Relaxed structures: P42/mnm ZnF2(100) on I4/mmm Na2HgO2(001)

3 cells of ZnF2(100) on 4 of Na2HgO2(001), with [010] along [1-10]; the film is strained by +1.1% and +0.8% in the plane and −1.4% along its normal. The learned potential PET-MAD placed the film on the substrate, for up to three pairs of terminations. DFT then relaxed up to 6 Å on each side of the interface, with the rest of the substrate held and the rest of the film rigid, and the same atoms of each slab alone.

The interface (48 F, 12 Hg, 24 Na, 24 O and 24 Zn atoms), relaxed in r2SCAN+rVV10:
132
Lattice="3.349 3.349 0 -6.698 6.698 0 0 0 51.84" pbc="T T F"
Na -1.667 1.675 6.703
Na -5.016 5.024 6.703
Na -1.667 5.023 6.703
Na -5.016 8.373 6.703
O -3.339 3.348 7.022
O 0.01 3.348 7.022
O -6.688 6.697 7.022
O -3.339 6.697 7.022
Hg -3.342 3.352 9.015
Hg 0.007 3.351 9.015
Hg -6.691 6.7 9.015
Hg -3.342 6.7 9.015
O -0.002 3.348 10.997
O 3.346 3.348 10.997
O -3.351 6.697 10.997
O -0.002 6.697 10.997
Na -1.674 1.674 11.358
Na 1.675 1.674 11.358
Na -5.023 5.024 11.358
Na -1.674 5.023 11.358
Na 0 0 13.284
Na -3.349 3.349 13.284
Na 0 3.349 13.284
Na -3.349 6.698 13.284
O -1.675 1.674 13.654
O 1.675 1.674 13.654
O -5.024 5.023 13.654
O -1.674 5.023 13.654
Hg -1.674 1.674 15.649
Hg 1.675 1.674 15.649
Hg -5.023 5.024 15.649
Hg -1.674 5.023 15.649
O -1.674 1.674 17.644
O 1.675 1.674 17.644
O -5.023 5.024 17.644
O -1.674 5.023 17.644
Na 0 0 18.015
Na -3.349 3.349 18.015
Na 0 3.349 18.015
Na -3.349 6.698 18.015
Na -1.675 5.025 19.961
Na 1.674 5.022 19.96
Na -5.021 8.371 19.96
Na -1.677 8.369 19.958
O 0 3.349 20.293
O -3.349 6.697 20.285
O -3.35 3.35 20.381
O -6.696 6.697 20.381
Hg -0.007 3.337 22.269
Hg -3.373 6.67 22.263
Hg -0.008 6.703 22.365
Hg -3.34 10.034 22.365
O -0.014 3.327 24.244
O -3.392 6.648 24.231
O -0.006 6.685 24.351
O -3.355 10.034 24.351
Na 1.659 5.002 24.572
Na 1.657 1.685 24.72
Na -1.657 4.999 24.72
Na -1.724 8.316 24.652
F -2.536 7.494 26.83
F 1.67 2.739 26.958
F -0.59 5.004 26.957
Zn 0.973 4.304 27.882
Zn -1.165 6.622 27.903
Zn -3.408 8.864 27.903
F -0.451 0.673 28.704
F -2.657 2.88 28.704
F -4.927 5.102 28.843
F -2.178 5.629 29.302
F -4.4 7.851 29.303
F 0.061 3.392 29.361
Zn 0.499 1.59 30.222
Zn -1.741 3.83 30.222
Zn -3.95 6.079 30.25
F -1.287 2.044 31.108
F -3.496 4.285 31.13
F -5.744 6.533 31.13
F 1.522 2.613 31.615
F -0.717 4.852 31.615
F -2.936 7.092 31.618
Zn 1.06 4.39 32.531
Zn -1.173 6.622 32.531
Zn -3.405 8.855 32.531
F -0.521 0.579 33.446
F -2.754 2.812 33.446
F -4.987 5.045 33.446
F 0.035 3.369 33.922
F -2.198 5.602 33.922
F -4.43 7.835 33.922
Zn 0.502 1.599 34.839
Zn -1.731 3.832 34.839
Zn -3.964 6.065 34.839
F -1.264 2.062 35.757
F -3.497 4.294 35.757
F -5.729 6.527 35.757
F 1.529 2.621 36.228
F -0.704 4.854 36.228
F -2.936 7.086 36.228
Zn 1.06 4.39 37.149
Zn -1.173 6.622 37.149
Zn -3.405 8.855 37.149
F -0.521 0.579 38.064
F -2.754 2.812 38.064
F -4.987 5.045 38.064
F 0.035 3.369 38.54
F -2.198 5.602 38.54
F -4.43 7.835 38.54
Zn 0.502 1.599 39.457
Zn -1.731 3.832 39.457
Zn -3.964 6.065 39.457
F -1.269 2.062 40.368
F -3.501 4.294 40.368
F -5.734 6.527 40.368
F 1.521 2.62 40.86
F -0.712 4.852 40.86
F -2.945 7.085 40.86
Zn 1.062 4.394 41.77
Zn -1.17 6.626 41.77
Zn -3.403 8.859 41.77
F -0.495 0.603 42.661
F -2.728 2.836 42.661
F -4.961 5.068 42.661
F 0.105 3.438 43.234
F -2.128 5.671 43.234
F -4.36 7.904 43.234
Zn 0.473 1.57 44.116
Zn -1.76 3.802 44.116
Zn -3.992 6.035 44.116
F -1.045 2.284 45.086
F -3.278 4.516 45.086
F -5.511 6.749 45.086

The strained slab of P42/mnm ZnF2(100) alone (48 F and 24 Zn atoms), relaxed in r2SCAN+rVV10:
72
Lattice="3.349 3.349 0 -6.698 6.698 0 0 0 32" pbc="T T F"
F 1.743 2.837 6.922
F -0.49 5.07 6.922
F -2.723 7.302 6.923
Zn 1.019 4.348 7.895
Zn -1.213 6.58 7.895
Zn -3.446 8.813 7.895
F -0.448 0.649 8.762
F -2.68 2.882 8.761
F -4.913 5.114 8.761
F 0.061 3.39 9.347
F -2.173 5.622 9.345
F -4.405 7.856 9.346
Zn 0.496 1.593 10.233
Zn -1.737 3.825 10.234
Zn -3.97 6.058 10.233
F -1.281 2.048 11.137
F -3.515 4.281 11.136
F -5.747 6.513 11.137
F 1.512 2.609 11.63
F -0.721 4.841 11.631
F -2.953 7.075 11.631
Zn 1.052 4.381 12.538
Zn -1.18 6.614 12.538
Zn -3.413 8.847 12.538
F -0.529 0.571 13.453
F -2.762 2.804 13.453
F -4.995 5.036 13.453
F 0.027 3.361 13.929
F -2.206 5.594 13.929
F -4.438 7.827 13.929
Zn 0.494 1.591 14.846
Zn -1.739 3.824 14.846
Zn -3.972 6.057 14.846
F -1.272 2.054 15.764
F -3.504 4.286 15.764
F -5.737 6.519 15.764
F 1.521 2.613 16.235
F -0.712 4.846 16.235
F -2.944 7.078 16.235
Zn 1.052 4.381 17.156
Zn -1.18 6.614 17.156
Zn -3.413 8.847 17.156
F -0.529 0.571 18.071
F -2.762 2.804 18.071
F -4.995 5.036 18.071
F 0.027 3.361 18.547
F -2.206 5.594 18.547
F -4.438 7.827 18.547
Zn 0.494 1.591 19.464
Zn -1.739 3.824 19.464
Zn -3.972 6.057 19.464
F -1.276 2.053 20.375
F -3.509 4.286 20.375
F -5.742 6.519 20.375
F 1.513 2.612 20.867
F -0.72 4.844 20.867
F -2.953 7.077 20.867
Zn 1.054 4.386 21.777
Zn -1.178 6.618 21.777
Zn -3.411 8.851 21.777
F -0.503 0.595 22.668
F -2.736 2.828 22.668
F -4.969 5.06 22.668
F 0.097 3.43 23.241
F -2.136 5.663 23.241
F -4.368 7.895 23.241
Zn 0.465 1.561 24.123
Zn -1.767 3.794 24.123
Zn -4 6.027 24.123
F -1.053 2.276 25.093
F -3.286 4.508 25.093
F -5.518 6.741 25.093
